Relaxed structures from a DFT study of these cases:
- rutile TiO2 with 2 Y for Ti and 1 O vacancy in 16 formula units; lowest arrangement found, stress-free
- anatase TiO2 with 2 Y for Ti and 1 O vacancy in 16 formula units; lowest arrangement found, stress-free
- α-PbO2-type TiO2 with 2 Y for Ti and 1 O vacancy in 16 formula units; lowest arrangement found, stress-free
- brookite TiO2 with 2 Y for Ti and 1 O vacancy in 16 formula units; lowest arrangement found, stress-free

They can include metastable forms, forms that only their symmetry keeps from distorting, and reference structures, such as a clean host or a free molecule. Many lattices were held, and may come from another functional. Learned potentials proposed many of the starting structures, and made any amorphous part.

A crystal, started in the brookite structure (31 O, 14 Ti and 2 Y atoms), relaxed in PBEsol with the lattice free:
47
Lattice="-0.0262 5.5364 5.2129 -0.1846 5.5529 -5.2304 -9.4981 0.1787 -0.1426" pbc="T T T"
Ti -1.476 5.213 -4.881
O -9.451 6.402 -4.609
O -4.837 6.413 -3.699
Ti -6.124 5.1 -3.242
O -1.902 4.79 -3.102
O -2.688 7.807 -2.994
O -6.926 3.349 -2.556
O -7.447 6.21 -2.481
O -9.45 2.535 -2.301
Ti -1.378 3.421 -1.885
Y -3.415 6.022 -1.893
O -9.637 7.742 -1.84
O -5.14 4.768 -1.677
O -4.593 2.036 -1.004
O -0.281 4.857 -1.006
Ti -8.63 6.526 -1.018
O -4.67 7.593 -0.892
Ti -6.022 3.319 -0.83
Ti -5.937 8.855 -0.667
O -2.49 0.828 -0.31
O -7.151 1.896 -0.31
O -2.339 3.598 -0.318
O -2.337 9.054 -0.281
O -2.541 6.367 0.058
O -7.321 7.641 0.068
O -7.136 10.308 0.265
O -7.032 4.419 0.415
Ti -3.632 2.228 0.664
Ti -1.311 5.127 0.683
Ti -3.551 7.964 0.708
O -9.415 6.551 0.783
O -4.771 3.636 0.933
O -4.907 9.243 0.951
Y -8.13 2.583 1.522
O -0.325 3.722 1.581
O -4.722 6.393 1.65
Ti -8.063 7.532 1.84
Ti -5.882 4.861 1.865
O -2.251 5.035 2.438
O -2.693 7.838 2.394
O -7.381 6.072 2.665
O -6.734 3.516 2.944
Ti -1.326 3.446 3.104
Ti -3.662 6.195 3.184
O -4.782 4.809 3.614
O -0.102 4.651 4.158
Ti -8.046 5.802 4.526

A crystal, started in the brookite structure (31 O, 14 Ti and 2 Y atoms), loosely relaxed in r2SCAN+rVV10 with the lattice free:
47
Lattice="-0.0228 5.5377 5.2241 -0.1596 5.5326 -5.2188 -9.5022 0.1538 -0.1226" pbc="T T T"
Ti -1.445 5.184 -4.863
O -9.439 6.371 -4.587
O -4.819 6.394 -3.687
Ti -6.099 5.08 -3.246
O -1.852 4.756 -3.08
O -2.657 7.776 -2.974
O -6.939 3.336 -2.546
O -7.425 6.174 -2.458
O -9.44 2.445 -2.212
Ti -1.355 3.381 -1.856
Y -3.391 5.978 -1.874
O -9.619 7.67 -1.797
O -5.128 4.737 -1.675
O -4.591 2.03 -0.998
O -0.246 4.816 -0.964
Ti -8.597 6.453 -0.977
O -4.654 7.566 -0.876
Ti -6.03 3.306 -0.824
Ti -5.926 8.818 -0.647
O -2.489 0.822 -0.299
O -7.143 1.882 -0.283
O -2.344 3.602 -0.307
O -2.32 9.035 -0.256
O -2.52 6.356 0.073
O -7.301 7.6 0.099
O -7.122 10.28 0.281
O -7.036 4.444 0.406
Ti -3.628 2.234 0.666
Ti -1.294 5.126 0.723
Ti -3.537 7.936 0.734
O -9.416 6.541 0.82
O -4.779 3.631 0.941
O -4.89 9.22 0.974
Y -8.131 2.56 1.548
O -0.323 3.722 1.61
O -4.71 6.387 1.667
Ti -5.881 4.864 1.869
Ti -8.06 7.518 1.873
O -2.67 7.817 2.418
O -2.247 5.021 2.462
O -7.368 6.058 2.686
O -6.73 3.509 2.95
Ti -1.322 3.41 3.135
Ti -3.651 6.176 3.214
O -4.783 4.802 3.627
O -0.093 4.637 4.178
Ti -8.056 5.8 4.539

A crystal, started in the brookite structure (31 O, 14 Ti and 2 Y atoms), loosely relaxed in LDA with the lattice free:
47
Lattice="-0.0239 5.482 5.1693 -0.1756 5.489 -5.1767 -9.4236 0.1685 -0.1362" pbc="T T T"
Ti -1.455 5.147 -4.83
O -9.369 6.321 -4.556
O -4.787 6.339 -3.664
Ti -6.067 5.034 -3.222
O -1.862 4.726 -3.064
O -2.659 7.716 -2.96
O -6.878 3.315 -2.532
O -7.382 6.141 -2.457
O -9.368 2.454 -2.225
Y -3.374 5.939 -1.87
Ti -1.352 3.368 -1.844
O -9.559 7.638 -1.805
O -5.095 4.715 -1.658
O -4.557 2.016 -0.999
O -0.264 4.786 -0.983
Ti -8.54 6.427 -0.99
O -4.624 7.506 -0.884
Ti -5.976 3.292 -0.809
Ti -5.888 8.761 -0.663
O -2.468 0.828 -0.31
O -7.086 1.869 -0.303
O -2.332 3.569 -0.301
O -2.315 8.958 -0.269
O -2.511 6.305 0.064
O -7.253 7.547 0.072
O -7.077 10.185 0.267
O -6.994 4.391 0.407
Ti -3.601 2.209 0.656
Ti -1.299 5.069 0.7
Ti -3.532 7.862 0.714
O -9.338 6.479 0.795
O -4.75 3.604 0.917
O -4.867 9.149 0.953
Y -8.065 2.547 1.513
O -0.323 3.678 1.573
O -4.675 6.34 1.629
Ti -5.837 4.829 1.85
Ti -7.997 7.454 1.833
O -2.232 4.983 2.426
O -2.661 7.755 2.387
O -7.306 6.006 2.645
O -6.691 3.484 2.918
Ti -1.306 3.383 3.101
Ti -3.614 6.136 3.167
O -4.751 4.762 3.578
O -0.099 4.602 4.116
Ti -7.985 5.742 4.48
